Relaxed structures from a DFT study of these cases:
- HfCl4 adsorbed on a full inhibitor layer of pivalic acid (bound by tBuCOOH + OH* → C5H9O2* + H2O; 2.8 per nm²) on amorphous SiO2 with 4.1 OH per nm²
- the reaction O-H* + HfCl4 → O-HfCl3* + HCl at a full inhibitor layer of pivalic acid (bound by tBuCOOH + OH* → C5H9O2* + H2O; 2.8 per nm²) on amorphous SiO2 with 4.1 OH per nm²
- the reaction [C5H9O2]* + HfCl4 → Cl* + [C5H9O2]HfCl3 at a full inhibitor layer of pivalic acid (bound by tBuCOOH + OH* → C5H9O2* + H2O; 2.8 per nm²) on amorphous SiO2 with 4.1 OH per nm²
- HfCl4 adsorbed on a full inhibitor layer of pivalic acid (bound by tBuCOOH + OH* → C5H9O2* + H2O; 2.8 per nm²), less one molecule per cell, on amorphous SiO2 with 4.1 OH per nm²
- the reaction O-H* + HfCl4 → O-HfCl3* + HCl at a full inhibitor layer of pivalic acid (bound by tBuCOOH + OH* → C5H9O2* + H2O; 2.8 per nm²), less one molecule per cell, on amorphous SiO2 with 4.1 OH per nm²
- the reaction [C5H9O2]* + HfCl4 → Cl* + [C5H9O2]HfCl3 at a full inhibitor layer of pivalic acid (bound by tBuCOOH + OH* → C5H9O2* + H2O; 2.8 per nm²), less one molecule per cell, on amorphous SiO2 with 4.1 OH per nm²

They can include metastable forms and reference structures, such as a clean host or a free molecule. Learned potentials proposed many of the starting structures, and made any amorphous part.

A slab (C15H36O63Si29), relaxed in r2SCAN+rVV10 with the first 34 atoms held:
143
Lattice="12.0481 0 0 -0.1842 12.0409 0 0 0 27.5" pbc="T T F"
H 6.495 8.504 6
H 1.397 2.37 6.221
H 5.891 4.253 6.189
H 11.44 11.547 6.235
O 0.269 11.591 6.618
O 0.771 2.226 6.933
O 8.161 3.645 7.092
H 10.633 4.226 7.212
Si 6.606 3.958 7.436
Si 6.571 8.685 7.449
Si 0.771 0.764 7.654
O 7.192 10.182 7.743
H 2.94 4.14 7.884
Si 9.444 3.98 8.027
O 5.941 2.668 8.148
O 7.549 7.546 8.092
O 5.076 8.57 8.086
O 2.237 0.405 8.21
O 6.488 5.182 8.481
O 9.145 0.083 8.704
O 11.695 0.874 8.784
O 9.067 5.368 8.81
O 3.884 10.753 8.875
O 9.703 2.679 8.951
Si 7.654 6.183 8.968
Si 7.948 10.878 9
Si 3.326 0.06 9.347
Si 10.2 1.178 9.301
Si 4.285 9.267 9.312
O 8.806 9.659 9.647
O 2.968 8.441 9.835
O 6.863 11.426 10.101
O 5.329 9.28 10.562
O 2.308 11.819 10.685
Si 3.02 4.306 9.333
O 3.018 5.9 9.478
O 4.469 1.163 9.658
Si 5.363 2.512 9.666
O 4.389 3.747 9.987
O 1.809 3.615 10.162
O 7.312 6.457 10.519
Si 2.849 7.028 10.592
O 6.53 2.591 10.805
O 10.351 1.109 10.9
Si 9.188 9.472 11.214
O 1.412 6.796 11.31
O 11.731 3.3 11.547
O 10.66 10.039 11.472
O 4.132 7.044 11.596
Si 1.3 3.34 11.677
O 9.016 7.963 11.73
Si 7.101 11.492 11.704
O 9.032 3.182 11.76
Si 10.453 2.388 11.901
Si 4.985 8.398 11.925
Si 7.611 2.424 12.001
Si 7.682 7.062 11.963
Si 1.997 0.308 12.124
O 7.984 0.848 12.065
O 8.143 10.332 12.108
O 1.957 1.939 12.212
O 0.304 11.851 12.349
O 6.423 7.949 12.524
O 1.69 4.588 12.668
O 5.847 11.343 12.714
Si 1.165 6.137 12.784
Si 11.416 10.62 12.772
O 4.015 9.27 12.884
O 8.045 5.923 13.026
O 2.741 11.633 13.247
O 0.269 9.387 13.282
O 10.728 1.833 13.383
O 11.707 6.149 13.391
O 7.114 2.74 13.508
O 1.934 7.212 13.753
O 10.329 11.242 13.838
Si 3.365 10.304 13.951
H 7.797 10.045 14.205
Si 1.131 8.516 14.35
Si 10.315 0.706 14.441
Si 5.951 11.295 14.364
O 5.638 5.019 14.619
Si 8.518 5.782 14.565
O 9.103 4.296 14.792
O 6.278 0.744 14.947
H 2.134 1.362 14.943
Si 7.414 1.881 14.851
Si 11.288 6.55 14.95
O 9.694 6.853 14.913
O 2.263 9.545 14.876
O 7.15 10.336 14.857
O 4.54 10.774 14.941
O 8.835 1.081 14.962
H 2.042 3.089 15.349
H 4.378 7.818 15.258
O 0.04 7.92 15.378
C 6.009 5.739 15.507
O 7.294 6.189 15.596
O 11.447 0.71 15.661
H 9.226 4.062 15.736
H 3.306 5.582 15.675
C 2.199 2.087 15.754
H 11.514 4.53 16.039
O 11.779 5.468 16.021
C 11.875 1.849 16.236
H 3.213 2.039 16.16
O 7.178 2.786 16.184
O 11.204 2.856 16.168
C 4.869 7.767 16.231
H 5.794 8.342 16.188
C 3.814 5.528 16.638
C 5.129 6.301 16.608
H 1.275 11.648 16.626
C 1.195 1.758 16.878
H 3.985 4.473 16.865
H 4.203 8.226 16.965
H 7.59 0.235 17.4
C 1.475 0.355 17.418
C 7.823 2.939 17.363
H 3.155 5.946 17.401
H 5.425 1.517 17.485
O 8.774 3.676 17.454
H 1.124 3.81 17.61
H 2.466 0.342 17.877
C 1.304 2.804 17.988
C 5.837 6.223 17.963
H 6.758 6.804 17.966
H 0.744 0.066 18.177
H 6.088 5.19 18.218
C 7.889 0.709 18.337
H 8.979 0.761 18.37
C 5.736 1.996 18.414
H 2.311 2.769 18.411
C 7.261 2.108 18.501
H 5.26 2.977 18.475
H 5.174 6.609 18.74
H 0.589 2.606 18.789
H 7.551 0.073 19.157
H 5.375 1.394 19.25
C 7.689 2.719 19.832
H 8.774 2.795 19.898
H 7.275 3.721 19.955
H 7.33 2.094 20.651

A slab (C15Cl4H36HfO63Si29), relaxed in r2SCAN+rVV10 with the first 34 atoms held:
148
Lattice="12.0481 0 0 -0.1842 12.0409 0 0 0 27.5" pbc="T T F"
H 6.495 8.504 6
H 1.397 2.37 6.221
H 5.891 4.253 6.189
H 11.44 11.547 6.235
O 0.269 11.591 6.618
O 0.771 2.226 6.933
O 8.161 3.645 7.092
H 10.633 4.226 7.212
Si 6.606 3.958 7.436
Si 6.571 8.685 7.449
Si 0.771 0.764 7.654
O 7.192 10.182 7.743
H 2.94 4.14 7.884
Si 9.444 3.98 8.027
O 5.941 2.668 8.148
O 7.549 7.546 8.092
O 5.076 8.57 8.086
O 2.237 0.405 8.21
O 6.488 5.182 8.481
O 9.145 0.083 8.704
O 11.695 0.874 8.784
O 9.067 5.368 8.81
O 3.884 10.753 8.875
O 9.703 2.679 8.951
Si 7.654 6.183 8.968
Si 7.948 10.878 9
Si 3.326 0.06 9.347
Si 10.2 1.178 9.301
Si 4.285 9.267 9.312
O 8.806 9.659 9.647
O 2.968 8.441 9.835
O 6.863 11.426 10.101
O 5.329 9.28 10.562
O 2.308 11.819 10.685
Si 3.002 4.298 9.332
O 2.985 5.893 9.472
O 4.471 1.166 9.661
Si 5.356 2.522 9.664
O 4.377 3.754 9.984
O 1.799 3.581 10.15
O 7.333 6.444 10.533
Si 2.843 7.025 10.587
O 6.532 2.639 10.791
O 10.342 1.108 10.904
Si 9.195 9.479 11.214
O 1.415 6.793 11.323
O 10.685 10.001 11.465
O 11.739 3.289 11.575
O 4.142 7.029 11.573
Si 1.313 3.318 11.678
O 9.004 7.977 11.75
Si 7.092 11.504 11.697
O 9.042 3.182 11.789
Si 10.46 2.374 11.919
Si 4.973 8.394 11.918
Si 7.599 2.458 11.995
Si 7.675 7.072 11.978
Si 2.007 0.289 12.136
O 7.937 0.878 12.057
O 8.171 10.374 12.101
O 1.956 1.918 12.219
O 0.321 11.807 12.355
O 6.412 7.957 12.522
O 1.745 4.569 12.64
O 5.824 11.329 12.678
Si 1.213 6.109 12.795
Si 11.44 10.57 12.773
O 3.99 9.251 12.868
O 8.017 5.966 13.092
O 0.272 9.333 13.308
O 2.754 11.618 13.253
O 10.744 1.797 13.398
O 11.771 6.08 13.438
O 7.072 2.802 13.499
O 1.98 7.19 13.752
O 10.34 11.192 13.823
Si 3.364 10.283 13.953
H 7.861 10.228 14.136
Si 5.924 11.312 14.329
Si 10.252 0.648 14.403
Si 1.168 8.477 14.367
Si 8.566 5.82 14.605
O 9.079 4.3 14.749
O 8.725 0.984 14.764
Si 7.351 1.844 14.786
O 7.183 10.419 14.795
O 6.158 0.784 14.869
O 9.784 6.827 14.932
O 2.279 9.522 14.888
O 4.557 10.725 14.927
Si 11.37 6.489 14.995
O 0.113 7.858 15.418
H 9.533 3.995 15.545
O 7.295 6.267 15.537
H 2.045 1.524 15.72
H 5.758 8.593 15.732
O 11.177 0.661 15.767
Cl 4.027 3.502 15.947
O 11.811 5.406 16.081
H 8.364 8.607 16.104
H 11.561 4.471 16.152
H 1.338 11.926 16.178
O 10.974 2.811 16.318
C 11.541 1.742 16.472
C 1.789 0.873 16.557
Cl 7.391 2.764 16.603
C 6.722 6.424 16.708
C 5.69 8.556 16.818
O 5.838 5.622 17.033
H 4.731 8.124 17.107
H 2.679 0.783 17.182
C 8.198 8.423 17.162
H 5.745 9.579 17.193
C 0.643 1.461 17.403
H 1.415 3.498 17.389
C 6.859 7.744 17.424
H 9.018 7.818 17.549
H 8.202 9.389 17.67
O 8.482 5.296 17.895
Hf 5.149 3.904 18.017
H 11.743 11.53 17.956
C 1.074 2.745 18.1
C 0.194 0.414 18.437
H 0.257 3.171 18.685
H 1.9 2.526 18.776
Cl 4.903 1.709 18.889
H 9.859 2.669 18.889
C 8.109 4.678 18.888
C 6.621 7.609 18.928
O 6.888 4.208 19.022
H 10.808 5.049 18.958
H 1.041 0.194 19.089
H 11.425 0.789 19.057
H 5.72 7.041 19.153
Cl 3.595 5.05 19.321
H 6.5 8.61 19.345
H 7.474 7.143 19.423
H 8.491 2.229 19.931
C 9.388 2.846 19.859
C 10.32 5.181 19.924
C 9.052 4.338 20.031
H 10.093 6.244 20.035
H 10.087 2.541 20.642
H 11.018 4.896 20.713
C 8.363 4.56 21.381
H 7.465 3.95 21.471
H 8.085 5.607 21.514
H 9.052 4.291 22.184

A slab (C10ClH27O61Si29), relaxed in r2SCAN+rVV10 with the first 34 atoms held:
128
Lattice="12.0481 0 0 -0.1842 12.0409 0 0 0 27.5" pbc="T T F"
H 6.495 8.504 6
H 1.397 2.37 6.221
H 5.891 4.253 6.189
H 11.44 11.547 6.235
O 0.269 11.591 6.618
O 0.771 2.226 6.933
O 8.161 3.645 7.092
H 10.633 4.226 7.212
Si 6.606 3.958 7.436
Si 6.571 8.685 7.449
Si 0.771 0.764 7.654
O 7.192 10.182 7.743
H 2.94 4.14 7.884
Si 9.444 3.98 8.027
O 5.941 2.668 8.148
O 7.549 7.546 8.092
O 5.076 8.57 8.086
O 2.237 0.405 8.21
O 6.488 5.182 8.481
O 9.145 0.083 8.704
O 11.695 0.874 8.784
O 9.067 5.368 8.81
O 3.884 10.753 8.875
O 9.703 2.679 8.951
Si 7.654 6.183 8.968
Si 7.948 10.878 9
Si 3.326 0.06 9.347
Si 10.2 1.178 9.301
Si 4.285 9.267 9.312
O 8.806 9.659 9.647
O 2.968 8.441 9.835
O 6.863 11.426 10.101
O 5.329 9.28 10.562
O 2.308 11.819 10.685
Si 3.011 4.302 9.332
O 3.006 5.897 9.468
O 4.468 1.165 9.658
Si 5.358 2.516 9.664
O 4.381 3.749 9.987
O 1.802 3.603 10.158
O 7.313 6.465 10.515
Si 2.85 7.025 10.585
O 6.522 2.606 10.802
O 10.34 1.109 10.903
Si 9.195 9.481 11.214
O 1.415 6.791 11.306
O 10.667 10.046 11.483
O 11.728 3.291 11.554
O 4.143 7.03 11.579
Si 1.299 3.329 11.676
O 9.02 7.973 11.733
Si 7.093 11.49 11.704
O 9.018 3.178 11.77
Si 10.442 2.387 11.905
Si 4.985 8.39 11.92
Si 7.59 2.433 12.008
Si 7.688 7.067 11.958
Si 2.01 0.298 12.134
O 7.95 0.857 12.077
O 8.157 10.35 12.107
O 1.963 1.932 12.217
O 0.317 11.845 12.366
O 6.425 7.946 12.518
O 1.7 4.58 12.658
O 5.839 11.308 12.705
Si 1.175 6.129 12.778
Si 11.423 10.618 12.789
O 3.997 9.248 12.87
O 8.06 5.909 12.998
O 0.263 9.377 13.301
O 2.757 11.622 13.257
O 10.718 1.836 13.391
O 11.72 6.136 13.389
O 7.057 2.767 13.507
O 1.943 7.202 13.745
O 10.342 11.247 13.86
Si 3.371 10.28 13.954
H 7.841 10.099 14.193
Si 10.263 0.71 14.436
Si 1.141 8.501 14.354
Si 5.949 11.273 14.358
Si 8.552 5.755 14.532
O 9.124 4.251 14.661
Si 7.347 1.876 14.848
O 7.177 10.35 14.845
O 6.212 0.74 14.906
O 8.762 1.065 14.887
O 9.72 6.815 14.914
O 2.269 9.527 14.881
O 4.561 10.707 14.942
H 1.918 1.753 15.015
Si 11.314 6.526 14.953
H 4.962 7.376 15.337
O 7.187 6.139 15.373
O 0.061 7.892 15.387
H 9.517 3.924 15.482
H 1.685 3.423 15.578
O 11.32 0.792 15.714
H 4.531 5.735 15.83
C 1.934 2.407 15.889
O 11.82 5.43 16.004
H 11.463 4.534 16.128
C 4.714 6.748 16.194
C 11.652 1.927 16.342
H 2.951 2.406 16.289
O 10.918 2.9 16.317
Cl 7.101 2.943 16.545
H 3.789 7.125 16.637
H 1.25 11.854 16.559
C 7.136 6.218 16.726
H 6.471 8.815 16.8
C 0.972 1.903 16.988
C 5.822 6.776 17.248
C 1.373 0.489 17.412
O 8.075 5.897 17.41
C 6.119 8.231 17.653
H 2.355 0.529 17.884
H 0.753 3.878 17.889
H 5.201 8.691 18.025
H 0.666 0.072 18.13
C 0.999 2.858 18.181
H 5.188 4.931 18.212
H 6.874 8.264 18.439
C 5.412 5.966 18.48
H 2.001 2.858 18.612
H 4.515 6.404 18.921
H 0.295 2.542 18.954
H 6.207 5.963 19.225

A molecule (C5Cl3H9HfO2), relaxed in r2SCAN+rVV10:
20
C5Cl3H9HfO2
C -1.192 -0.72 0.996
C -0.34 -0.774 -0.281
C -0.85 -1.87 -1.212
C 1.128 -1.027 0.085
C -0.457 0.563 -0.994
O 0.037 1.606 -0.256
O -0.924 0.756 -2.076
H -2.239 -0.516 0.763
H -0.832 0.043 1.686
H -1.139 -1.686 1.501
H -0.786 -2.835 -0.708
H -1.886 -1.692 -1.496
H -0.258 -1.915 -2.127
H 1.495 -0.3 0.812
H 1.219 -2.017 0.534
H 1.771 -0.995 -0.797
Hf 1.022 2.965 0.62
Cl 3.156 3.011 -0.266
Cl -0.039 5.001 0.348
Cl 1.114 2.403 2.866

A molecule (C5Cl3H9HfO2), relaxed in r2SCAN+rVV10:
20
C5Cl3H9HfO2
C -1.121 -0.071 1.716
C -0.371 -0.622 0.507
C -1.339 -1.338 -0.453
C 0.739 -1.59 0.939
C 0.257 0.496 -0.274
O 1.032 0.242 -1.274
O 0.053 1.723 -0.021
H -0.449 0.458 2.391
H -1.577 -0.898 2.262
H -1.908 0.619 1.414
H -1.805 -2.171 0.076
H -2.129 -0.665 -0.792
H -0.811 -1.728 -1.323
H 1.448 -1.102 1.609
H 0.288 -2.428 1.474
H 1.281 -1.976 0.078
Hf 1.328 2.296 -1.708
Cl -0.352 3.483 -2.769
Cl 2.71 3.602 -0.388
Cl 2.728 1.669 -3.464
